Relaxed structures from a DFT study of Sn on W's site beside a vacancy of S in free-standing monolayer 2H-WS2

They can include metastable forms and reference structures, such as a clean host or a free molecule. Learned potentials proposed many of the starting structures, and made any amorphous part.

A slab (S71SnW35, charge +1, net moment 1 μB), relaxed in HSE06:
107
Lattice="18.9535 0 0 -9.4768 16.4142 0 0 0 19" pbc="T T F"
S 3.143 1.806 7.742
S -0.021 1.976 7.703
S 1.597 4.674 7.747
S 6.328 1.827 7.833
S -1.632 4.582 7.817
S 4.744 4.571 7.831
S -0.012 7.335 7.848
S -4.645 15.451 7.806
S 9.487 1.831 7.886
S 12.639 1.831 7.92
S 15.77 1.815 7.936
S 7.9 4.567 7.876
S 11.052 4.563 7.903
S 14.195 4.559 7.908
S -3.175 7.3 7.885
S 3.17 7.329 7.859
S 6.322 7.308 7.883
S 9.472 7.299 7.903
S 12.625 7.295 7.903
S -4.734 10.014 7.893
S -1.574 10.038 7.877
S 4.747 10.048 7.907
S 7.895 10.039 7.921
S 11.047 10.026 7.912
S 1.591 10.053 7.882
S -6.284 12.709 7.865
S -3.128 12.744 7.87
S 0.023 12.771 7.886
S 3.18 12.786 7.924
S -7.81 15.42 7.865
S -1.543 15.498 7.866
S 1.604 15.51 7.905
S 6.323 12.789 7.963
S 9.445 12.779 7.958
S 4.777 15.519 7.964
S 8.048 15.552 8.158
W 1.51 2.853 9.187
W -6.256 16.342 9.296
W 6.333 0.004 9.399
W 9.482 0.007 9.445
W 4.702 2.724 9.352
W 7.881 2.735 9.424
W -1.581 2.817 9.395
W -3.16 5.48 9.447
W -0.018 5.475 9.368
W 3.151 5.476 9.389
W 6.302 5.468 9.422
W -1.583 8.214 9.43
W 1.579 8.215 9.421
W 4.737 8.205 9.443
W -3.148 10.935 9.443
W 0.005 10.945 9.442
W -7.833 13.62 9.434
W -4.709 13.663 9.415
W -1.566 13.677 9.434
W 12.633 0.01 9.486
W 11.046 2.743 9.464
W 14.201 2.759 9.487
W 9.466 5.471 9.454
W 12.625 5.48 9.466
W 7.889 8.202 9.464
W 11.053 8.204 9.467
W 14.215 8.202 9.457
W -6.302 10.924 9.459
W 3.158 10.946 9.464
W 6.313 10.936 9.489
W 9.478 10.933 9.487
W 1.582 13.686 9.465
W 4.736 13.687 9.515
W 15.76 0.047 9.565
W 7.86 13.639 9.577
Sn -0.246 0.44 10.053
S 2.994 1.809 10.799
S 6.263 1.829 10.949
S 1.533 4.516 10.894
S 4.703 4.521 10.943
S -4.726 15.513 10.944
S 9.448 1.83 11.003
S 12.616 1.842 11.04
S 15.824 1.914 11.05
S -1.537 4.572 10.986
S 7.868 4.55 10.991
S 11.039 4.566 11.021
S 14.211 4.589 11.026
S -3.146 7.298 11.006
S 0.003 7.276 10.963
S 3.144 7.274 10.976
S 6.299 7.273 11.004
S 9.466 7.285 11.021
S 12.635 7.298 11.025
S -4.719 10.022 11.015
S -1.571 10.026 11
S 1.572 10.018 11.002
S 4.722 10.008 11.024
S 7.894 10.01 11.04
S 11.07 10.019 11.031
S -6.263 12.751 11.009
S -3.144 12.768 10.992
S -0.005 12.765 11.007
S 3.135 12.76 11.04
S 9.517 12.755 11.046
S -7.81 15.485 10.96
S -1.587 15.51 10.984
S 1.561 15.51 11.025
S 6.267 12.714 11.091
S 4.69 15.521 11.081
S 7.703 15.373 11.297

A slab (S71SnW35, charge +1, net moment 3 μB), relaxed in HSE06:
107
Lattice="18.9535 0 0 -9.4768 16.4142 0 0 0 19" pbc="T T F"
S 0 2.032 7.744
S -1.613 4.63 7.93
S 1.613 4.63 7.93
S 3.175 1.805 7.991
S 6.322 1.83 8.038
S 9.477 1.831 8.046
S 12.631 1.83 8.038
S 15.778 1.805 7.991
S 4.751 4.569 8.024
S 14.202 4.569 8.024
S -3.173 7.315 8.03
S 0 7.343 7.998
S 3.173 7.315 8.03
S -1.583 10.047 8.039
S 1.583 10.047 8.039
S 0 12.771 8.046
S -4.711 15.483 8.04
S -1.573 15.504 8.046
S 1.573 15.504 8.046
S 4.712 15.483 8.04
S 7.901 4.565 8.052
S 11.052 4.565 8.052
S 6.325 7.301 8.056
S 9.476 7.3 8.068
S 12.628 7.301 8.056
S -4.742 10.031 8.061
S 4.741 10.031 8.061
S 7.901 10.032 8.08
S 11.052 10.032 8.08
S -6.301 12.747 8.066
S 6.301 12.747 8.066
S -3.155 12.764 8.058
S 3.155 12.765 8.058
S 9.477 12.776 8.119
S -7.901 15.483 8.135
S 7.902 15.483 8.136
W -1.529 2.816 9.423
W 1.528 2.816 9.423
W 0 5.482 9.513
W 6.325 0.003 9.601
W 9.477 0.008 9.605
W 12.629 0.003 9.601
W 4.723 2.746 9.576
W 7.895 2.739 9.606
W 11.058 2.738 9.606
W 14.231 2.746 9.577
W -3.153 5.474 9.57
W 3.153 5.474 9.57
W 6.313 5.472 9.605
W 9.477 5.471 9.618
W 12.641 5.472 9.605
W -4.737 8.203 9.611
W -1.579 8.213 9.582
W 1.579 8.213 9.582
W 4.736 8.202 9.611
W 7.894 8.203 9.629
W 11.059 8.203 9.629
W -6.308 10.934 9.635
W -3.153 10.939 9.614
W 0 10.945 9.602
W 3.153 10.939 9.614
W 6.308 10.934 9.635
W 9.477 10.933 9.65
W -4.728 13.675 9.624
W -1.573 13.681 9.609
W 1.573 13.681 9.609
W 4.728 13.675 9.624
W -6.251 16.411 9.597
W 6.252 16.411 9.598
W -7.837 13.625 9.662
W 7.837 13.625 9.662
Sn 0 0.308 9.869
S 3.056 1.859 11.075
S 15.898 1.859 11.075
S -1.524 4.523 11.079
S 1.523 4.523 11.079
S 4.715 4.556 11.144
S 14.238 4.556 11.144
S -3.141 7.279 11.147
S 0 7.273 11.119
S 3.14 7.279 11.147
S 6.296 1.835 11.152
S 9.477 1.83 11.166
S 12.658 1.835 11.152
S 7.889 4.557 11.169
S 11.064 4.557 11.168
S 6.306 7.284 11.177
S 9.477 7.286 11.185
S 12.647 7.284 11.177
S -4.72 10.014 11.18
S -1.571 10.019 11.16
S 1.571 10.019 11.16
S 4.72 10.014 11.18
S 7.889 10.017 11.199
S 11.064 10.017 11.198
S -6.266 12.736 11.216
S 6.267 12.736 11.216
S -3.141 12.763 11.174
S 0 12.765 11.168
S 3.141 12.763 11.174
S 9.477 12.766 11.201
S -4.705 15.512 11.176
S -1.574 15.51 11.164
S 1.574 15.51 11.164
S 4.705 15.512 11.176
S -7.78 15.457 11.255
S 7.781 15.456 11.256

A slab (S71SnW35, net moment 2 μB), relaxed in HSE06:
107
Lattice="18.9535 0 0 -9.4768 16.4142 0 0 0 19" pbc="T T F"
S -0.018 2.049 7.735
S 3.173 1.822 8.042
S 15.776 1.813 8.016
S -1.614 4.641 7.96
S 1.612 4.6 7.978
S 0.003 7.342 8.035
S 6.317 1.831 8.092
S 9.471 1.831 8.099
S 12.628 1.831 8.08
S 4.751 4.565 8.077
S 7.898 4.563 8.102
S 11.05 4.563 8.099
S 14.201 4.569 8.064
S -3.171 7.316 8.068
S 3.17 7.308 8.071
S 6.323 7.298 8.099
S 9.475 7.296 8.11
S 12.629 7.299 8.097
S -4.735 10.028 8.099
S -1.581 10.049 8.079
S 1.582 10.048 8.078
S 4.738 10.028 8.098
S 7.9 10.029 8.115
S 11.056 10.027 8.113
S -6.288 12.738 8.103
S 6.298 12.747 8.095
S -3.152 12.77 8.099
S -0.002 12.776 8.09
S 3.15 12.767 8.096
S 9.477 12.77 8.142
S -7.876 15.442 8.116
S -4.726 15.496 8.091
S -1.581 15.508 8.096
S 1.567 15.507 8.091
S 4.702 15.484 8.069
S 7.886 15.483 8.129
W -1.527 2.826 9.436
W 1.526 2.793 9.485
W 0.003 5.481 9.547
W 3.188 0.026 9.631
W 12.63 0.004 9.641
W 4.721 2.748 9.632
W 14.235 2.745 9.611
W -3.152 5.477 9.607
W 3.147 5.472 9.615
W 12.641 5.472 9.647
W -4.733 8.202 9.649
W -1.577 8.213 9.62
W 1.579 8.213 9.621
W 0.001 10.947 9.642
W 6.262 16.411 9.609
W 6.316 0.004 9.652
W 9.473 0.007 9.655
W 7.89 2.739 9.658
W 11.059 2.738 9.653
W 6.312 5.474 9.653
W 9.476 5.471 9.664
W 4.733 8.203 9.651
W 7.894 8.204 9.668
W 11.059 8.202 9.667
W -6.303 10.926 9.669
W -3.151 10.942 9.653
W 3.153 10.942 9.651
W 6.305 10.936 9.667
W 9.479 10.934 9.679
W -7.836 13.627 9.683
W 7.846 13.632 9.678
W -4.726 13.674 9.663
W -1.575 13.683 9.655
W 1.573 13.683 9.651
W 4.727 13.679 9.655
Sn 0.071 0.327 9.761
S 3.049 1.871 11.142
S 15.923 1.857 11.095
S -1.522 4.522 11.106
S 1.519 4.522 11.122
S 6.291 1.833 11.206
S 9.477 1.83 11.214
S 12.667 1.834 11.192
S 4.711 4.561 11.193
S 7.888 4.56 11.217
S 11.067 4.558 11.213
S 14.244 4.553 11.182
S -3.137 7.279 11.185
S 0.001 7.271 11.155
S 3.137 7.28 11.189
S 6.305 7.29 11.218
S 9.476 7.289 11.225
S 12.649 7.286 11.215
S -4.718 10.014 11.217
S -1.57 10.02 11.198
S 1.573 10.021 11.198
S 4.722 10.019 11.216
S 7.889 10.024 11.229
S 11.065 10.02 11.232
S -6.269 12.731 11.241
S 6.277 12.747 11.238
S -3.143 12.765 11.216
S 0.001 12.765 11.21
S 3.146 12.767 11.21
S 9.475 12.768 11.223
S -4.737 15.522 11.21
S -1.582 15.51 11.213
S 1.578 15.511 11.207
S 4.723 15.518 11.204
S 7.83 15.49 11.227
S -7.81 15.43 11.265

A slab (S71SnW35), relaxed in HSE06:
107
Lattice="18.9535 0 0 -9.4768 16.4142 0 0 0 19" pbc="T T F"
S 7.702 15.378 7.74
S 15.782 1.846 8.025
S 6.292 12.703 7.99
S 9.488 12.731 8.031
S 4.676 15.506 7.988
S 6.307 1.828 8.136
S 9.467 1.826 8.117
S 12.62 1.833 8.086
S 0.049 1.928 8.104
S -1.584 4.591 8.096
S 1.592 4.629 8.113
S 4.738 4.551 8.135
S 7.892 4.555 8.133
S 11.048 4.558 8.118
S 14.204 4.561 8.097
S -3.167 7.301 8.107
S -0.006 7.316 8.11
S 3.164 7.306 8.121
S 6.315 7.284 8.12
S 9.473 7.285 8.119
S 12.628 7.289 8.116
S -4.741 10.022 8.108
S -1.585 10.03 8.108
S 1.57 10.026 8.098
S 4.733 10.015 8.09
S 7.896 10.006 8.09
S 11.052 10.016 8.101
S -6.302 12.748 8.1
S 3.126 12.747 8.055
S -3.151 12.755 8.113
S -0.011 12.763 8.098
S -7.807 15.494 8.111
S -4.687 15.48 8.117
S -1.572 15.503 8.121
S 1.564 15.505 8.089
S 3.122 1.8 8.179
W 7.835 13.682 9.473
W 6.304 16.348 9.464
W 14.216 2.717 9.632
W 17.334 2.748 9.619
W 3.158 10.945 9.641
W 6.313 10.948 9.631
W 9.459 10.943 9.638
W 11.036 13.628 9.629
W 1.581 13.677 9.64
W 4.739 13.676 9.565
W 3.167 16.406 9.628
W 9.489 -0.001 9.67
W 4.73 2.734 9.702
W 7.897 2.73 9.689
W 11.055 2.729 9.668
W 1.552 2.851 9.692
W -0.003 5.502 9.672
W 3.169 5.494 9.689
W 6.314 5.471 9.69
W 9.476 5.468 9.683
W 12.635 5.462 9.671
W 15.787 5.474 9.658
W -1.587 8.213 9.669
W 1.575 8.22 9.671
W 4.744 8.218 9.672
W 7.893 8.204 9.671
W 11.049 8.205 9.673
W 14.209 8.203 9.67
W -3.161 10.935 9.67
W -0.001 10.945 9.661
W 12.632 10.933 9.662
W -4.723 13.662 9.676
W -1.573 13.67 9.671
Sn 9.208 16.236 9.69
W -6.239 16.34 9.701
W -3.141 16.411 9.689
S 15.818 1.7 11.134
S 6.335 12.84 11.126
S 9.38 12.832 11.143
S 4.82 15.48 11.121
S 3.119 1.802 11.229
S 9.489 1.816 11.237
S 12.656 1.804 11.202
S 0.008 1.939 11.23
S 11.062 4.549 11.234
S 14.222 4.528 11.213
S -1.602 4.551 11.206
S 7.9 4.559 11.246
S -3.166 7.289 11.225
S -0.011 7.318 11.233
S 3.164 7.326 11.237
S 6.317 7.306 11.239
S 9.473 7.299 11.236
S 12.631 7.289 11.23
S -4.747 10.026 11.227
S -1.579 10.033 11.226
S 1.587 10.049 11.219
S 7.887 10.05 11.207
S 11.035 10.045 11.217
S 4.745 10.061 11.21
S -6.341 12.748 11.213
S -3.148 12.748 11.233
S 0.018 12.767 11.218
S 3.189 12.784 11.173
S -7.8 15.447 11.246
S -1.553 15.493 11.235
S 1.612 15.494 11.207
S 6.318 1.822 11.253
S 1.579 4.642 11.257
S 4.737 4.563 11.255
S -4.674 15.462 11.26

A slab (S71SnW35), relaxed in HSE06:
107
Lattice="18.9535 0 0 -9.4768 16.4142 0 0 0 19" pbc="T T F"
S -0.004 2.051 7.732
S 3.187 1.83 8.03
S 15.776 1.809 7.995
S -1.611 4.638 7.953
S 1.619 4.604 7.97
S 0.003 7.34 8.029
S 6.322 1.834 8.084
S 9.474 1.833 8.09
S 12.628 1.83 8.067
S 4.756 4.57 8.07
S 7.902 4.566 8.095
S 11.052 4.565 8.09
S 14.202 4.569 8.054
S -3.17 7.315 8.061
S 3.17 7.308 8.066
S 6.325 7.3 8.095
S 9.477 7.299 8.105
S 12.63 7.301 8.09
S -4.737 10.029 8.094
S -1.583 10.048 8.073
S 1.579 10.045 8.073
S 4.733 10.023 8.094
S 7.899 10.03 8.109
S 11.052 10.032 8.11
S -6.288 12.743 8.099
S 6.282 12.731 8.086
S -3.154 12.771 8.093
S -0.006 12.774 8.083
S 3.142 12.761 8.086
S 9.483 12.78 8.141
S -7.877 15.445 8.109
S 7.861 15.449 8.107
S -4.729 15.501 8.086
S -1.581 15.509 8.087
S 1.564 15.505 8.081
S 4.695 15.478 8.058
W -1.523 2.811 9.418
W 1.542 2.791 9.476
W 0.006 5.479 9.54
W 3.191 0.041 9.627
W 6.318 0.007 9.644
W 9.473 0.008 9.646
W 12.628 0.004 9.629
W 11.063 2.739 9.643
W 14.237 2.742 9.597
W 4.729 2.753 9.624
W -3.15 5.473 9.597
W 3.15 5.474 9.609
W 6.316 5.476 9.648
W 12.644 5.472 9.638
W -4.733 8.201 9.643
W -1.577 8.211 9.614
W 1.578 8.211 9.616
W 4.732 8.2 9.647
W -3.152 10.943 9.647
W -0.002 10.946 9.636
W 3.149 10.939 9.646
W -1.576 13.685 9.648
W 1.57 13.682 9.643
W 4.717 13.67 9.644
W 6.267 16.408 9.589
Sn 0.104 0.326 9.749
W 7.895 2.742 9.651
W 9.479 5.472 9.657
W 7.895 8.206 9.664
W 11.06 8.204 9.662
W -6.305 10.93 9.664
W 6.301 10.928 9.663
W 9.474 10.938 9.675
W -7.829 13.63 9.682
W 7.822 13.635 9.663
W -4.726 13.678 9.658
S 3.063 1.878 11.138
S 15.927 1.851 11.08
S -1.52 4.509 11.092
S 1.523 4.52 11.114
S 0 7.267 11.148
S 6.297 1.836 11.199
S 9.482 1.831 11.205
S 12.671 1.833 11.181
S 14.246 4.547 11.171
S 4.716 4.564 11.187
S 7.893 4.561 11.211
S 11.07 4.558 11.204
S -3.137 7.275 11.177
S 3.136 7.278 11.185
S 6.307 7.291 11.213
S 9.479 7.291 11.22
S 12.65 7.285 11.208
S -4.719 10.014 11.211
S -1.572 10.018 11.192
S 1.569 10.019 11.193
S 4.716 10.015 11.212
S 7.888 10.025 11.227
S 11.062 10.023 11.226
S -6.266 12.733 11.237
S 6.265 12.74 11.23
S -3.143 12.767 11.21
S -0.002 12.766 11.203
S 3.139 12.765 11.204
S 9.475 12.78 11.213
S -4.736 15.527 11.202
S -1.581 15.512 11.205
S 1.578 15.511 11.198
S 4.723 15.517 11.186
S 7.823 15.477 11.2
S -7.798 15.43 11.268

A slab (S71SnW35, charge -1, net moment 1 μB), relaxed in r2SCAN+rVV10:
107
Lattice="19.0199 0 0 -9.5099 16.4717 0 0 0 19" pbc="T T F"
S 0.004 2.05 7.734
S 3.193 1.834 8.039
S 15.832 1.831 8.038
S -1.615 4.625 7.993
S 1.618 4.626 7.993
S 6.344 1.837 8.107
S 9.511 1.836 8.121
S 12.679 1.836 8.106
S 4.769 4.584 8.092
S 7.929 4.578 8.122
S 11.093 4.578 8.122
S 14.254 4.583 8.092
S -3.178 7.333 8.09
S 3.178 7.334 8.091
S 6.345 7.324 8.12
S 9.511 7.321 8.132
S 12.676 7.324 8.119
S 0 7.36 8.058
S -4.749 10.059 8.119
S -1.585 10.08 8.1
S 1.585 10.08 8.1
S 4.748 10.058 8.119
S 7.927 10.065 8.133
S 11.093 10.065 8.133
S -6.302 12.78 8.11
S -3.159 12.812 8.116
S 0 12.819 8.111
S 3.157 12.811 8.115
S 6.299 12.776 8.109
S -7.903 15.493 8.118
S -4.742 15.55 8.101
S 4.742 15.548 8.1
S 7.896 15.485 8.112
S -1.581 15.562 8.113
S 1.582 15.561 8.113
S 9.51 12.827 8.163
W -1.534 2.796 9.486
W 1.54 2.798 9.488
W 3.194 0.037 9.634
W 15.829 0.032 9.631
W 4.737 2.757 9.646
W 14.287 2.755 9.644
W -3.156 5.491 9.636
W 0.001 5.495 9.574
W 3.158 5.493 9.636
W -1.582 8.238 9.647
W 1.582 8.239 9.647
W 6.338 0.002 9.669
W 9.511 0.005 9.679
W 12.684 0.001 9.669
Sn 0.005 0.354 9.708
W 7.921 2.747 9.681
W 11.102 2.747 9.681
W 6.336 5.492 9.676
W 9.511 5.489 9.689
W 12.687 5.491 9.675
W -4.746 8.228 9.675
W 4.746 8.228 9.676
W 7.922 8.234 9.692
W 11.1 8.234 9.692
W -6.323 10.968 9.69
W -3.16 10.979 9.676
W 0 10.983 9.668
W 3.16 10.979 9.676
W 6.322 10.966 9.69
W 9.51 10.978 9.699
W -7.845 13.68 9.695
W -4.742 13.721 9.68
W -1.579 13.731 9.677
W 1.579 13.731 9.677
W 4.74 13.719 9.679
W 7.843 13.679 9.691
S -1.525 4.524 11.14
S 1.528 4.527 11.141
S 6.31 1.837 11.227
S 9.512 1.834 11.242
S 12.714 1.837 11.227
S 3.057 1.872 11.155
S 15.968 1.869 11.153
S 4.728 4.573 11.217
S 7.916 4.574 11.245
S 11.106 4.573 11.244
S 14.295 4.571 11.216
S -3.145 7.3 11.217
S 0 7.292 11.185
S 3.146 7.302 11.218
S 6.328 7.314 11.245
S 12.694 7.314 11.245
S -4.734 10.049 11.244
S 4.733 10.049 11.244
S -1.576 10.054 11.228
S 1.575 10.054 11.228
S -3.155 12.811 11.241
S 0 12.81 11.238
S 3.155 12.811 11.241
S 9.509 12.832 11.234
S 7.867 15.502 11.246
S -4.765 15.58 11.224
S -1.589 15.564 11.238
S 1.591 15.564 11.238
S 4.767 15.578 11.222
S 9.511 7.317 11.253
S 7.918 10.062 11.257
S 11.102 10.062 11.256
S -6.289 12.781 11.266
S 6.287 12.779 11.265
S -7.866 15.507 11.251

A slab (S71SnW35, charge -1, net moment 1 μB), relaxed in HSE06:
107
Lattice="18.9535 0 0 -9.4768 16.4142 0 0 0 19" pbc="T T F"
S 0.002 2.048 7.736
S 3.185 1.83 8.048
S 15.77 1.829 8.045
S -1.61 4.605 8.002
S 1.612 4.605 8.003
S 6.322 1.831 8.116
S 9.477 1.831 8.13
S 12.631 1.831 8.114
S 4.753 4.569 8.101
S 7.901 4.563 8.131
S 11.053 4.563 8.13
S 14.202 4.57 8.099
S -3.167 7.308 8.098
S 0.001 7.334 8.065
S 3.167 7.307 8.099
S 6.323 7.299 8.129
S 9.477 7.297 8.141
S 12.631 7.299 8.128
S -4.731 10.024 8.126
S -1.58 10.045 8.107
S 1.58 10.045 8.107
S 4.731 10.023 8.127
S 7.899 10.029 8.141
S 11.055 10.03 8.141
S -6.276 12.733 8.116
S 6.276 12.731 8.115
S -3.147 12.768 8.123
S 0 12.775 8.118
S 3.146 12.767 8.122
S -7.869 15.435 8.12
S 7.868 15.432 8.118
S -4.724 15.497 8.108
S -1.575 15.508 8.122
S 1.575 15.508 8.121
S 4.724 15.496 8.106
S 9.477 12.781 8.17
W -1.533 2.783 9.492
W 1.535 2.784 9.494
W 3.184 0.041 9.636
W 15.77 0.039 9.633
W 14.233 2.748 9.647
W -3.146 5.472 9.638
W 0.001 5.475 9.577
W 3.147 5.473 9.64
W -1.576 8.21 9.649
W 1.577 8.21 9.649
W 6.316 0.003 9.673
W 9.477 0.005 9.683
W 12.638 0.002 9.671
Sn 0.001 0.344 9.697
W 4.721 2.749 9.65
W 7.892 2.739 9.686
W 11.062 2.739 9.684
W 6.313 5.474 9.681
W 9.477 5.471 9.694
W 12.641 5.474 9.679
W -4.729 8.2 9.678
W 4.729 8.199 9.679
W 7.894 8.206 9.696
W 11.061 8.206 9.696
W -6.3 10.929 9.693
W -3.149 10.941 9.679
W 0 10.945 9.67
W 3.149 10.941 9.679
W 6.3 10.929 9.693
W 9.477 10.939 9.702
W -7.814 13.63 9.695
W 7.814 13.63 9.693
W -4.725 13.673 9.682
W -1.574 13.684 9.68
W 1.574 13.684 9.68
W 4.724 13.672 9.681
S -1.521 4.509 11.139
S 1.521 4.51 11.14
S 6.288 1.831 11.227
S 9.478 1.828 11.242
S 12.667 1.831 11.225
S 3.049 1.867 11.155
S 15.906 1.866 11.152
S 4.71 4.559 11.217
S 7.888 4.559 11.245
S 11.067 4.559 11.244
S 14.244 4.558 11.215
S -3.134 7.275 11.215
S 0 7.265 11.183
S 3.134 7.276 11.217
S 6.305 7.29 11.245
S 12.65 7.289 11.244
S -4.717 10.015 11.242
S -1.57 10.018 11.226
S 1.57 10.019 11.226
S 4.717 10.015 11.243
S -3.144 12.767 11.239
S 0 12.766 11.236
S 3.144 12.767 11.239
S 9.476 12.789 11.229
S -7.839 15.454 11.243
S -4.75 15.526 11.222
S -1.584 15.51 11.237
S 1.585 15.51 11.236
S 4.751 15.526 11.22
S 7.84 15.453 11.24
S 9.477 7.292 11.253
S 7.891 10.028 11.256
S 11.063 10.028 11.255
S -6.265 12.737 11.264
S 6.265 12.737 11.263

A slab (S71SnW35, charge -2), relaxed in r2SCAN+rVV10:
107
Lattice="19.0199 0 0 -9.5099 16.4717 0 0 0 19" pbc="T T F"
S -0.002 2.062 7.73
S 3.185 1.831 8.045
S 15.834 1.831 8.047
S -1.614 4.633 7.996
S 1.614 4.632 7.996
S 6.338 1.834 8.115
S 9.51 1.833 8.128
S 12.681 1.834 8.115
S 4.764 4.584 8.097
S 7.926 4.574 8.129
S 11.093 4.574 8.13
S 14.256 4.584 8.098
S -3.176 7.338 8.096
S 3.176 7.338 8.095
S 6.342 7.322 8.126
S 9.51 7.318 8.138
S 12.678 7.322 8.126
S 0 7.367 8.062
S -4.746 10.061 8.123
S -1.585 10.084 8.106
S 1.585 10.084 8.106
S 4.747 10.061 8.123
S 7.92 10.059 8.14
S 11.1 10.059 8.14
S -6.311 12.782 8.112
S -3.163 12.812 8.123
S 0 12.821 8.117
S 3.163 12.813 8.123
S 6.311 12.783 8.113
S -7.924 15.494 8.127
S -4.75 15.545 8.102
S 4.749 15.546 8.103
S 7.924 15.495 8.128
S -1.585 15.561 8.121
S 1.584 15.561 8.121
S 9.51 12.797 8.155
W -1.534 2.808 9.493
W 1.534 2.807 9.492
W 3.191 0.031 9.635
W 15.828 0.03 9.637
W 4.728 2.756 9.649
W -3.155 5.497 9.64
W 0 5.503 9.578
W 3.155 5.497 9.64
W 9.509 0.003 9.686
Sn -0.003 0.363 9.708
W 7.917 2.743 9.687
W 11.102 2.743 9.687
W 14.291 2.756 9.65
W 6.331 5.489 9.681
W 9.51 5.486 9.695
W 12.689 5.489 9.681
W -4.744 8.231 9.681
W -1.581 8.243 9.652
W 1.581 8.243 9.652
W 4.743 8.231 9.68
W 7.92 8.229 9.697
W 11.1 8.228 9.697
W -6.314 10.973 9.694
W -3.161 10.979 9.682
W 0 10.987 9.674
W 3.161 10.979 9.682
W 6.314 10.973 9.694
W 9.51 10.972 9.702
W -7.875 13.656 9.694
W -4.75 13.721 9.683
W -1.581 13.73 9.683
W 1.581 13.73 9.683
W 4.75 13.721 9.684
W 7.876 13.656 9.694
W -3.181 16.468 9.675
W 3.18 16.469 9.676
S -1.524 4.533 11.147
S 1.525 4.532 11.146
S 6.302 1.834 11.23
S 9.509 1.831 11.248
S 12.717 1.835 11.231
S 3.048 1.866 11.155
S 15.972 1.867 11.156
S 4.722 4.572 11.22
S 7.913 4.571 11.249
S 11.106 4.571 11.249
S 14.298 4.573 11.221
S -3.144 7.305 11.223
S 0 7.297 11.191
S 3.144 7.304 11.223
S 6.324 7.312 11.248
S 12.695 7.313 11.249
S -1.576 10.057 11.234
S 1.576 10.057 11.234
S -3.161 12.813 11.244
S 0 12.812 11.244
S 3.161 12.812 11.245
S 9.51 12.804 11.243
S -7.897 15.513 11.242
S 7.896 15.512 11.243
S -4.777 15.576 11.23
S -1.594 15.563 11.243
S 1.593 15.563 11.243
S 4.776 15.576 11.231
S 9.51 7.315 11.257
S -4.733 10.052 11.25
S 4.733 10.052 11.25
S 7.913 10.058 11.257
S 11.107 10.058 11.257
S -6.301 12.787 11.27
S 6.301 12.787 11.27

A slab (S71SnW35, charge -2, net moment 2 μB), relaxed in r2SCAN+rVV10:
107
Lattice="19.0199 0 0 -9.5099 16.4717 0 0 0 19" pbc="T T F"
S 0.063 2.021 7.707
S 15.821 1.794 7.838
S -1.583 4.646 7.841
S 3.252 1.808 7.925
S 12.67 1.822 7.932
S 14.263 4.581 7.922
S 1.63 4.665 7.857
S -3.175 7.344 7.942
S 0.002 7.356 7.93
S 4.697 15.512 7.921
S 7.847 15.45 7.944
S 6.362 1.83 7.975
S 9.513 1.829 7.966
S 4.782 4.591 7.956
S 7.94 4.58 7.972
S 11.099 4.579 7.96
S 3.183 7.349 7.95
S 6.352 7.332 7.977
S 9.518 7.331 7.985
S 12.68 7.333 7.97
S -4.763 10.082 7.989
S -1.598 10.084 7.967
S 1.572 10.075 7.962
S 4.741 10.057 7.975
S 7.93 10.072 7.996
S 11.096 10.084 8.008
S -6.352 12.837 8.028
S -3.189 12.823 8
S -0.021 12.812 7.971
S 3.137 12.791 7.96
S 6.294 12.756 7.959
S 9.53 12.833 8.045
S 1.561 15.546 7.955
S -4.783 15.557 8.009
S -1.598 15.554 7.977
S -8.105 15.624 8.215
W -1.591 2.756 9.304
W 1.681 2.823 9.372
W 0.017 5.492 9.443
W 6.306 16.442 9.422
W 6.343 0.001 9.547
W 9.508 -0.002 9.529
W 7.941 2.749 9.535
W 11.11 2.741 9.515
W 14.289 2.728 9.461
W 4.775 2.76 9.522
W -3.151 5.489 9.469
W 3.176 5.518 9.496
W 6.354 5.499 9.53
W 9.523 5.491 9.534
W 12.695 5.486 9.511
W -4.746 8.233 9.53
W -1.585 8.24 9.509
W 1.583 8.242 9.513
W 4.75 8.236 9.535
W 7.929 8.238 9.548
W 11.104 8.237 9.549
W -3.17 10.982 9.549
W -0.01 10.982 9.532
W 3.15 10.973 9.534
W 6.311 10.96 9.548
W -1.589 13.729 9.546
W 1.568 13.721 9.527
W 4.721 13.699 9.515
W 7.846 13.678 9.532
W 3.157 16.462 9.5
W 3.203 0.052 9.586
W -6.329 10.987 9.571
W 9.503 10.983 9.574
W -7.898 13.704 9.641
W -4.756 13.735 9.583
Sn 0.143 0.587 9.978
S 15.952 1.809 10.966
S -1.542 4.49 10.967
S 14.305 4.548 11.038
S 1.57 4.556 11.016
S -0.003 7.29 11.049
S 4.757 15.561 11.045
S 6.349 1.845 11.097
S 9.532 1.832 11.089
S 12.722 1.828 11.054
S 3.143 1.903 11.077
S 4.754 4.596 11.076
S 7.937 4.579 11.095
S 11.121 4.567 11.081
S -3.149 7.288 11.067
S 3.156 7.317 11.084
S 6.338 7.319 11.1
S 9.52 7.314 11.105
S 12.699 7.302 11.092
S -4.74 10.046 11.112
S -1.582 10.051 11.095
S 1.569 10.055 11.092
S 4.727 10.052 11.106
S 7.908 10.058 11.118
S 11.099 10.058 11.124
S -3.156 12.809 11.12
S -0.004 12.808 11.1
S 3.146 12.807 11.093
S 6.277 12.783 11.107
S 9.471 12.814 11.128
S 7.868 15.499 11.054
S -4.733 15.583 11.136
S -1.578 15.564 11.104
S 1.589 15.558 11.083
S -6.301 12.785 11.17
S -7.812 15.509 11.293
